Relaxed surfaces of ZnV2O6 (C2/m)

Miller indices refer to the conventional cell with roughly a = 9.3 Å, b = 3.5 Å, c = 6.6 Å, beta = 111.4°. A slab's termination, or an adsorbate's site, needn't be the most stable one. Unless it was free, the lattice is the bulk crystal's, which may come from another functional.

A (11-2) slab (30 O, 10 V and 5 Zn atoms), relaxed in r2SCAN with the first 17 atoms held:
45
Lattice="4.947 0 0 0.3457 8.4381 0 0 0 26.2765" pbc="T T F"
V 5.019 5.339 11.039
O 1.587 5.417 11.74
O 4.211 4.088 11.774
O 4.222 6.819 11.797
O 4.64 1.183 12.137
O 2.016 2.511 12.102
O 2.351 8.218 12.08
V 1.208 1.26 12.837
Zn 2.502 4.4 13.138
V 3.797 7.539 13.439
O 0.365 7.616 14.14
O 2.654 0.581 14.196
O 2.989 6.288 14.174
O 0.783 1.98 14.48
O 3.418 3.383 14.537
O 0.794 4.711 14.502
V 4.933 3.46 15.237
O 3.471 5.107 7.015
O 1.052 4.258 7.135
O 5.119 7.073 7.333
V 4.741 5.51 7.839
Zn 0.037 0.065 8.515
O 0.694 1.806 8.537
V 1.454 3.299 8.507
O 2.989 3.172 9.183
O 0.526 4.43 9.493
O 3.875 6.15 9.576
O 3.364 0.419 9.725
O 1.452 7.376 9.754
V 2.965 7.502 10.402
Zn 3.591 2.259 10.793
Zn 1.414 6.54 15.484
V 2.04 1.298 15.875
O 3.553 1.424 16.523
O 1.641 8.381 16.552
O 1.13 2.649 16.701
O 4.479 4.369 16.783
O 2.016 5.628 17.094
O 4.311 6.993 17.739
Zn 4.622 0.297 17.762
V 3.551 5.5 17.769
V 0.264 3.29 18.437
O 4.833 1.726 18.944
O 3.952 4.542 19.142
O 1.534 3.692 19.262

A (31-1) slab (36 O, 12 V and 6 Zn atoms), relaxed in r2SCAN with the first 20 atoms held:
54
Lattice="6.9756 0 0 -4.1299 6.2479 0 0 0 28.8765" pbc="T T F"
O -0.88 4.413 11.877
O 1.626 3.441 12.174
O -0.649 1.619 12.402
O 2.079 0.663 12.948
V 0.194 4.112 13.121
Zn 0 0 13.289
V 2.652 2.136 13.457
O 0.767 5.585 13.63
O 3.495 4.629 14.176
O 1.22 2.807 14.404
O -0.975 3.657 14.472
O 3.726 1.835 14.7
O -0.522 0.88 15.246
V -2.406 4.329 15.42
Zn 4.375 0.217 15.588
V 0.051 2.352 15.756
O -1.833 5.802 15.929
O 0.895 4.846 16.475
O -1.381 3.024 16.703
O 1.125 2.052 16.999
O 4.67 3.224 7.302
O 0.34 2.648 7.628
O 6.75 0.021 8.316
V -1.215 3.433 8.418
O -0.775 5.07 8.518
V 0.648 1.366 8.755
Zn 0.984 5.564 8.96
O 1.852 3.953 9.625
O 2.053 1.055 9.656
O -0.495 2.161 9.844
O 4.465 3.305 9.965
O 4.634 0.399 10.651
V 2.941 3.863 10.844
Zn -1.632 6.015 11.016
V 5.231 1.875 11.168
O 3.339 5.418 11.338
O 3.806 2.551 12.092
O 3.415 3.913 16.784
O 3.882 1.046 17.539
V 1.99 4.589 17.709
Zn 1.877 0.45 17.86
V 4.28 2.601 18.032
O 2.586 6.066 18.226
O 2.755 3.159 18.912
O 0.74 4.304 19.033
O -1.808 5.409 19.221
O -1.607 2.511 19.252
Zn 6.237 0.9 19.916
V -0.403 5.098 20.122
O 1.02 1.395 20.358
V 1.461 3.032 20.458
O 4.601 0.196 20.561
O -0.095 3.816 21.249
O 2.55 3.241 21.575

A (10-1) slab (60 O, 20 V and 10 Zn atoms), relaxed in r2SCAN:
90
Lattice="3.4775 0 0 0 18.6677 0 0 0 29.2484" pbc="T T F"
O 1.375 0.242 7.478
O 0.355 7.576 7.459
O 2.116 9.575 7.478
O 3.136 16.911 7.462
O 0.427 4.854 7.869
O 3.064 14.188 7.87
V 3.232 0.26 8.055
O 3.036 2.076 8.125
V 0.259 9.593 8.054
O 0.456 11.408 8.124
Zn 1.286 3.09 8.389
Zn 2.207 12.423 8.388
V 0.322 6.349 8.586
V 3.169 15.683 8.588
O 2.036 6.549 9.205
O 1.455 15.882 9.206
O 0.204 9.142 9.623
O 3.287 18.479 9.624
O 1.721 3.713 10.234
O 1.771 13.041 10.234
O 0.252 6.142 10.665
O 3.238 15.478 10.667
V 1.983 6.406 11.242
V 1.507 15.744 11.244
O 1.68 1.3 11.301
O 1.812 10.629 11.301
Zn 3.382 0.014 11.557
Zn 0.111 9.343 11.556
V 1.714 2.913 11.692
O 1.956 7.991 11.739
V 1.778 12.242 11.692
O 1.534 17.33 11.74
O 3.453 3.169 12.251
O 0.039 12.501 12.251
O 1.883 5.468 12.627
O 1.607 14.807 12.629
O 3.425 0.393 13.456
O 0.066 9.721 13.455
O 1.708 2.729 13.795
O 1.784 12.066 13.794
V 3.447 2.953 14.346
O 0.041 7.187 14.33
V 0.044 12.291 14.345
O 3.449 16.527 14.332
Zn 1.745 5.864 14.588
Zn 1.745 15.203 14.589
O 3.449 4.54 14.845
V 0.044 8.775 14.83
O 0.042 13.879 14.846
V 3.447 18.114 14.831
O 1.784 9 15.381
O 1.707 18.338 15.382
O 3.425 2.007 15.721
O 0.066 11.344 15.719
O 1.607 6.259 16.547
O 1.882 15.598 16.549
O 0.039 8.565 16.924
O 3.452 17.898 16.926
O 1.534 3.737 17.437
O 1.956 13.074 17.436
V 1.778 8.824 17.483
V 1.713 18.155 17.485
Zn 3.379 2.386 17.62
Zn 0.113 11.723 17.618
O 1.679 1.1 17.876
V 1.507 5.323 17.933
O 1.813 10.436 17.874
V 1.982 14.659 17.933
O 3.238 5.588 18.509
O 0.251 14.923 18.51
O 1.77 8.024 18.941
O 1.72 17.355 18.943
O 3.286 2.589 19.553
O 0.204 11.923 19.551
O 1.454 5.185 19.97
O 2.035 14.518 19.971
V 3.169 5.384 20.589
V 0.32 14.717 20.59
Zn 2.206 8.642 20.786
Zn 1.283 17.976 20.788
O 0.454 9.657 21.05
O 3.035 0.324 21.051
V 3.231 2.139 21.122
V 0.258 11.472 21.12
O 3.064 6.88 21.307
O 0.425 16.212 21.307
O 1.374 2.158 21.699
O 3.135 4.158 21.715
O 2.115 11.491 21.697
O 0.354 13.489 21.716

A (110) slab (24 O, 8 V and 4 Zn atoms), relaxed in r2SCAN:
36
Lattice="4.947 0 0 -2.1567 6.2728 0 0 0 26.4776" pbc="T T F"
O 1.392 3.572 7.378
O 1.59 0.757 7.485
V 2.395 2.117 7.893
O 4.041 1.726 7.969
O -1.039 4.548 8.381
Zn 0.042 0.01 8.546
V 0.447 4.006 8.856
O 1.248 5.375 9.446
O 1.872 2.482 9.512
O 0.498 0.397 10.567
O -0.094 3.248 10.557
V 1.32 1.746 11.113
O 2.827 1.23 11.601
Zn 1.587 5.775 11.588
O 2.505 4.06 11.731
V -0.88 3.621 12.153
O 0.483 2.161 12.641
O -0.116 5 12.653
O 4.187 0.012 13.825
O 3.588 2.852 13.837
V 0.003 1.391 14.325
O 1.565 0.952 14.746
O 1.243 3.782 14.877
Zn 0.327 5.51 14.89
V 2.75 3.266 15.365
O 4.165 1.765 15.921
O -1.374 4.615 15.911
O 2.199 2.53 16.965
O 0.666 5.91 17.031
V 3.623 1.007 17.621
Zn -0.919 5.002 17.932
O 0.162 0.464 18.097
O 0.029 3.286 18.509
V 1.675 2.895 18.584
O 2.481 4.256 18.993
O 2.679 1.44 19.1

A (310) slab (36 O, 12 V and 6 Zn atoms), relaxed in r2SCAN with the first 24 atoms held:
54
Lattice="6.6332 0 0 1.6084 6.7876 0 0 0 29.6306" pbc="T T F"
O 4.749 1.7 11.661
O 6.313 3.905 11.73
V 2.881 1.089 12.395
V 5.361 3.027 12.785
O 1.929 0.21 13.45
O 3.493 2.415 13.52
O 1.85 4.594 13.62
Zn 0 0 13.703
O 6.391 2.194 13.786
O 4.749 4.373 13.886
O 6.313 6.577 13.955
V 2.881 3.761 14.62
V 5.361 5.699 15.01
O 1.929 2.883 15.675
O 3.493 5.088 15.745
O 0.242 0.479 15.845
Zn 6.633 2.672 15.928
O 6.391 4.866 16.011
O 3.14 0.257 16.111
O 4.704 2.462 16.18
V 2.881 6.434 16.845
V 3.752 1.584 17.235
O 1.929 5.555 17.9
O 1.885 0.972 17.97
O 6.779 4.397 6.916
V 6.533 4.274 8.468
O 4.816 3.964 8.844
O 3.49 6.485 9.133
O 1.19 3.401 9.26
O 6.043 1.218 9.432
O 6.321 5.814 9.37
Zn 1.323 1.503 9.498
V 4.373 5.332 9.95
V 5.293 0.314 10.591
O 3.422 4.486 11.033
O 5.086 6.565 11.241
O 1.843 1.949 11.409
Zn 1.567 4.122 11.356
O 8.027 6.343 11.547
O 6.847 3.117 18.084
O 4.79 0.723 18.221
Zn 6.674 5.338 18.275
O 3.156 2.895 18.389
O 4.82 4.974 18.597
V 1.34 2.358 19.039
V 3.869 4.128 19.681
Zn 5.311 1.169 20.133
O 0.59 1.454 20.199
O 1.92 3.646 20.261
O 7.052 6.059 20.37
O 4.751 2.975 20.498
O 3.426 5.496 20.787
V 1.709 5.186 21.163
O 1.463 5.064 22.714

A (11-1) slab (48 O, 16 V and 8 Zn atoms), relaxed in r2SCAN with the first 30 atoms held:
72
Lattice="7.4895 0 0 4.4637 8.8298 0 0 0 26.6793" pbc="T T F"
O 7.396 0.391 11.25
O 9.628 4.806 11.25
O 2.208 2.168 11.694
V 5.781 2.54 11.718
O 4.44 6.583 11.694
V 8.013 6.955 11.718
V 8.785 3.535 11.931
V 11.016 7.95 11.931
O 4.868 3.907 11.955
O 7.1 8.322 11.955
O 4.938 1.269 12.4
O 7.169 5.684 12.4
O 7.13 2.751 12.956
O 9.362 7.165 12.956
Zn 3.229 1.107 13.34
Zn 5.461 5.522 13.34
O 9.05 3.878 13.723
O 11.282 8.293 13.723
O 1.521 0.944 14.28
O 3.753 5.359 14.28
O 3.823 2.722 14.724
V 7.396 3.093 14.748
O 6.054 7.136 14.724
V 9.627 7.508 14.748
O 4.251 0.045 14.985
V 2.91 4.088 14.961
O 6.483 4.46 14.985
V 5.142 8.503 14.961
O 6.552 1.822 15.429
O 8.784 6.237 15.429
O 5.526 2.474 7.647
O 8.188 6.591 7.59
O 7.58 4.199 7.925
O 5.616 7.181 8.132
O 10.06 8.523 8.078
Zn 4.429 8.628 8.172
V 6.728 5.993 8.546
O 7.934 1.564 8.692
V 4.182 1.935 8.795
V 6.855 2.962 8.758
V 9.342 7.162 8.821
O 10.519 6.033 8.862
O 3.138 0.608 9.076
O 3.308 3.25 9.144
O 5.711 4.775 9.293
O 7.655 6.586 9.918
O 5.447 1.997 10.009
Zn 1.649 0.839 10.345
Zn 3.932 4.935 10.279
O 7.425 3.247 10.659
O 9.632 7.703 10.688
O 8.755 3.381 16.02
O 11.012 7.755 15.992
Zn 7.042 5.789 16.334
Zn 4.759 1.693 16.401
O 3.243 4.631 16.67
O 1.035 0.042 16.761
O 2.98 1.853 17.387
O 5.382 3.378 17.535
O 5.553 6.02 17.603
O 5.661 0.595 17.818
V 9.325 3.667 17.921
V 4.509 4.693 17.885
V 11.302 8.296 17.858
O 8.246 5.064 17.987
V 1.962 0.635 18.134
Zn 8.725 6.83 18.507
O 7.539 8.277 18.548
O 10.583 6.935 18.601
O 8.6 2.43 18.755
O 3.165 4.154 19.032
O 0.503 0.037 19.089

A (42-1) slab (54 O, 18 V and 9 Zn atoms), relaxed in r2SCAN with the first 33 atoms held:
81
Lattice="6.8654 0 0 1.9635 10.4948 0 0 0 27.8833" pbc="T T F"
O 6.899 8.279 11.451
O 4.781 0.468 11.75
O 4.52 3.396 11.848
O 4.558 6.584 11.864
O 4.297 9.513 11.962
O 2.179 1.701 12.261
V 6.136 6.56 12.38
Zn 3.093 8.087 12.551
V 6.916 9.615 12.722
O 2.044 3.979 12.842
O 1.89 6.662 13.14
O 8.494 9.59 13.238
O 6.569 2.284 13.254
O 6.308 5.212 13.352
O 6.154 7.895 13.651
V 1.281 2.259 13.771
Zn 5.104 3.786 13.942
V 2.061 5.314 14.112
O 6.018 10.173 14.232
O 3.9 2.361 14.531
O 3.639 5.289 14.629
O 3.678 8.478 14.645
O 1.453 0.911 14.743
O 1.299 3.594 15.042
V 5.255 8.453 15.161
Zn 2.213 9.98 15.332
V 4.072 1.013 15.503
O 1.163 5.872 15.623
O 7.874 8.555 15.921
O 5.65 0.989 16.019
O 5.688 4.177 16.035
O 5.427 7.105 16.133
O 5.273 9.788 16.432
O 5.703 10.315 7.262
O 3.4 2.489 7.512
O 3.029 9.674 7.714
V 4.587 9.234 8.105
V 3.801 1.286 8.447
O 4.721 7.597 8.496
O 7.869 6.094 8.721
Zn 8.499 10.388 8.773
O 5.45 1.449 8.937
O 7.453 8.774 8.929
O 5.346 4.914 9.203
O 4.886 10.2 9.534
V 6.925 4.816 9.592
Zn 3.954 6.299 9.769
V 7.832 7.503 9.907
O 2.985 1.99 10.065
O 7.242 3.298 10.277
O 2.835 4.741 10.318
O 2.55 7.686 10.429
O 0.522 0.417 10.547
O 7.056 5.959 10.942
V 2.12 0.392 11.049
Zn 5.943 1.982 11.078
V 2.951 3.396 11.275
V 7.256 4.177 16.608
Zn 4.265 5.591 16.805
V 8.088 7.181 16.834
O 3.152 1.614 16.941
O 2.821 7.156 17.337
O 2.756 10.382 17.454
O 7.373 2.832 17.565
O 2.966 4.275 17.606
O 7.223 5.582 17.819
V 2.376 0.07 17.976
Zn 6.254 1.274 18.114
V 3.283 2.757 18.292
O 7.286 7.867 18.35
O 4.861 2.659 18.681
O 4.758 6.124 18.946
O 4.719 9.294 18.954
Zn 3.673 7.68 19.11
O 2.338 1.479 19.162
V 6.407 6.287 19.436
O 7.45 10.471 19.388
V 7.585 8.834 19.778
O 2.277 8.394 20.169
O 6.808 5.084 20.372
O 6.469 7.753 20.622
